Relaxed point defects in Mn3FeSi4 (R3)

Each is one defect in a periodic cell, named by the atoms that it adds and removes. Nearby atoms may have rearranged, and its site needn't be the most stable one. Unless it was free, the lattice is the bulk crystal's, which may come from another functional.

Nb in place of one Mn atom (Fe9Mn26NbSi36, net moment 64.4 μB), relaxed in r2SCAN:
72
Lattice="3.2105 -5.5607 7.794 -6.421 0 7.794 -3.2105 -5.5607 -7.794" pbc="T T T"
Si -3.212 -5.564 -6.034
Fe -3.209 -5.561 -3.802
Mn -1.574 -7.516 -2.623
Mn -5.748 -5.982 -2.603
Mn -2.331 -3.139 -2.606
Si -3.858 -7.088 -1.937
Si -1.596 -5.262 -1.933
Si -4.182 -4.32 -1.858
Nb -2.292 -6.881 -0.003
Mn -4.839 -5.652 -0.015
Mn -2.507 -4.096 0
Si -1.574 -9.118 0.829
Si -4.275 -8.033 0.785
Si -7.024 -5.213 0.766
Si -0.533 -5.119 0.767
Si -4.835 -3.474 0.762
Si -0.988 -2.432 0.754
Fe -6.449 -7.419 1.425
Fe 0.037 -7.424 1.427
Fe -3.209 -1.859 1.421
Si -3.287 -5.472 1.82
Mn -2.318 -10.615 2.618
Mn -4.813 -9.398 2.623
Mn -5.552 -5.012 2.615
Mn 0.9 -5.019 2.623
Mn -8.016 -3.817 2.598
Mn -1.593 -3.807 2.598
Mn -5.725 -2.27 2.606
Mn 0.699 -2.272 2.6
Mn -2.535 -7.826 2.658
Si -4.853 -7.186 3.346
Si -7.413 -6.149 3.331
Si -1 -6.142 3.321
Si -3.819 -3.341 3.349
Si -0.604 -8.911 3.35
Si -1.621 -1.633 3.353
Fe -3.217 -5.56 4.05
Si -3.212 -9.294 4.383
Si -6.426 -3.684 4.375
Si -0.013 -3.699 4.369
Mn -5.511 -8.761 5.177
Mn -1.591 -7.538 5.189
Mn -5.714 -5.966 5.186
Mn 0.696 -5.963 5.202
Mn -2.333 -3.194 5.186
Mn -4.802 -1.964 5.198
Si -3.806 -7.064 5.937
Si -1.629 -5.343 5.946
Si -7.021 -1.481 5.942
Si -4.829 -10.904 5.95
Si -4.207 -4.291 5.955
Si 2.228 -4.276 5.973
Fe -3.2 -9.279 6.632
Fe -6.403 -3.676 6.621
Fe 0.006 -3.748 6.612
Si -6.311 -7.453 6.945
Si -0.012 -7.406 6.966
Si -3.212 -1.868 6.964
Mn -5.693 -9.701 7.8
Mn -2.322 -6.879 7.795
Mn -4.771 -5.679 7.795
Mn 1.618 -5.695 7.793
Mn -2.522 -4.15 7.798
Mn -5.529 -1.327 7.793
Si -4.825 -3.486 8.548
Si -4.181 -8.008 8.551
Si -0.598 -5.206 8.555
Si -3.212 -5.569 9.58
Si -4.83 -7.177 11.143
Si -0.998 -6.156 11.143
Si -3.815 -3.349 11.146
Fe -3.208 -5.559 11.826

Nb in place of one Fe atom (Fe8Mn27NbSi36, net moment 64.3 μB), relaxed in r2SCAN:
72
Lattice="3.2105 -5.5607 7.794 -6.421 0 7.794 -3.2105 -5.5607 -7.794" pbc="T T T"
Si -3.21 -5.561 -6.123
Nb -3.21 -5.561 -3.716
Mn -1.586 -7.519 -2.58
Mn -5.719 -5.989 -2.58
Mn -2.327 -3.174 -2.58
Si -3.86 -7.164 -1.748
Si -1.497 -5.322 -1.748
Si -4.274 -4.196 -1.748
Mn -2.295 -6.887 0.024
Mn -4.817 -5.691 0.024
Mn -2.52 -4.104 0.024
Si -1.604 -9.042 0.747
Si -7.029 -5.211 0.747
Si -0.999 -2.429 0.747
Si -4.187 -8.023 0.762
Si -0.59 -5.176 0.762
Si -4.854 -3.484 0.762
Fe -6.398 -7.432 1.408
Fe 0.004 -7.386 1.408
Fe -3.237 -1.864 1.408
Si -3.21 -5.561 1.77
Mn -2.345 -10.572 2.582
Mn -4.787 -9.389 2.612
Mn -2.531 -7.818 2.589
Mn -5.505 -5.021 2.589
Mn 0.894 -5.012 2.612
Mn -7.983 -3.805 2.582
Mn -1.596 -3.843 2.589
Mn -5.738 -2.281 2.612
Mn 0.697 -2.305 2.582
Si -0.59 -8.783 3.31
Si -4.821 -7.189 3.345
Si -7.311 -6.219 3.31
Si -0.995 -6.141 3.345
Si -3.816 -3.352 3.345
Si -1.73 -1.68 3.31
Fe -3.21 -5.561 4.02
Si -3.169 -9.267 4.381
Si -6.44 -3.744 4.381
Si -0.022 -3.672 4.381
Mn -5.518 -8.729 5.192
Mn -1.598 -7.489 5.204
Mn -5.687 -5.993 5.204
Mn 0.687 -5.975 5.192
Mn -2.347 -3.2 5.204
Mn -4.801 -1.978 5.192
Si -4.826 -10.9 5.924
Si 2.221 -4.29 5.924
Si -7.026 -1.492 5.924
Si -3.803 -7.048 5.95
Si -1.627 -5.33 5.95
Si -4.202 -4.304 5.95
Fe -3.248 -9.248 6.637
Fe -6.385 -3.684 6.637
Fe 0.002 -3.75 6.637
Si -6.403 -7.414 6.963
Si -0.009 -7.399 6.963
Si -3.219 -1.869 6.963
Mn -5.708 -9.679 7.758
Mn -2.321 -6.88 7.8
Mn -4.797 -5.671 7.8
Mn 1.604 -5.664 7.758
Mn -2.513 -4.131 7.8
Mn -5.528 -1.339 7.758
Si -4.21 -7.989 8.541
Si -0.608 -5.212 8.541
Si -4.814 -3.481 8.541
Si -3.21 -5.561 9.573
Si -4.831 -7.175 11.138
Si -1.002 -6.157 11.138
Si -3.798 -3.35 11.138
Fe -3.21 -5.561 11.815

Nb in place of one Si atom (Fe9Mn27NbSi35, net moment 63.8 μB), relaxed in r2SCAN:
72
Lattice="3.2105 -5.5607 7.794 -6.421 0 7.794 -3.2105 -5.5607 -7.794" pbc="T T T"
Si -3.237 -5.58 -5.954
Fe -3.132 -5.652 -3.679
Mn -1.587 -7.551 -2.593
Mn -5.698 -5.945 -2.612
Mn -2.165 -3.184 -2.534
Si -4.165 -4.241 -1.85
Si -3.81 -7.079 -1.833
Si -1.58 -5.363 -1.815
Mn -2.33 -6.88 0.01
Mn -4.806 -5.658 -0.031
Mn -2.509 -4.112 -0.001
Si -4.243 -7.997 0.707
Si -7.008 -5.21 0.733
Si -4.835 -3.478 0.746
Si -1.654 -9.033 0.771
Si -0.605 -5.184 0.753
Si -0.988 -2.44 0.754
Fe -6.436 -7.422 1.42
Fe 0.011 -7.376 1.398
Fe -3.213 -1.861 1.409
Si -3.234 -5.507 1.748
Mn -2.671 -7.728 2.528
Mn -2.348 -10.623 2.58
Mn -4.806 -9.373 2.588
Mn -5.514 -5.027 2.581
Mn 0.89 -5.034 2.602
Mn -7.905 -3.877 2.605
Mn -1.586 -3.826 2.604
Mn -5.725 -2.27 2.596
Mn 0.701 -2.289 2.604
Nb -0.691 -8.893 3.34
Si -1.024 -6.168 3.336
Si -3.801 -3.325 3.343
Si -1.595 -1.621 3.335
Si -4.884 -7.186 3.352
Si -7.38 -6.181 3.36
Fe -3.228 -5.554 4.007
Si -3.202 -9.225 4.343
Si -6.332 -3.73 4.38
Si -0.003 -3.717 4.375
Mn -5.53 -8.742 5.208
Mn -1.626 -7.499 5.241
Mn -5.703 -5.992 5.208
Mn 0.691 -6.019 5.181
Mn -2.32 -3.173 5.199
Mn -4.775 -1.953 5.199
Si -1.628 -5.326 5.947
Si -4.196 -4.294 5.945
Si 2.216 -4.311 5.945
Si -4.832 -10.893 5.958
Si -3.822 -7.058 5.956
Si -6.981 -1.461 5.961
Fe -3.227 -9.272 6.615
Fe -6.402 -3.701 6.631
Fe -0.001 -3.725 6.622
Si -6.429 -7.406 6.959
Si -0.013 -7.426 6.962
Si -3.211 -1.846 6.966
Mn -5.746 -9.687 7.84
Mn -2.319 -6.882 7.802
Mn -4.803 -5.667 7.799
Mn 1.608 -5.677 7.793
Mn -2.527 -4.131 7.792
Mn -5.528 -1.304 7.823
Si -0.612 -5.201 8.538
Si -4.835 -3.474 8.544
Si -4.204 -8.003 8.55
Si -3.217 -5.559 9.566
Si -4.833 -7.215 11.107
Si -1.002 -6.151 11.135
Si -3.813 -3.362 11.144
Fe -3.212 -5.568 11.813
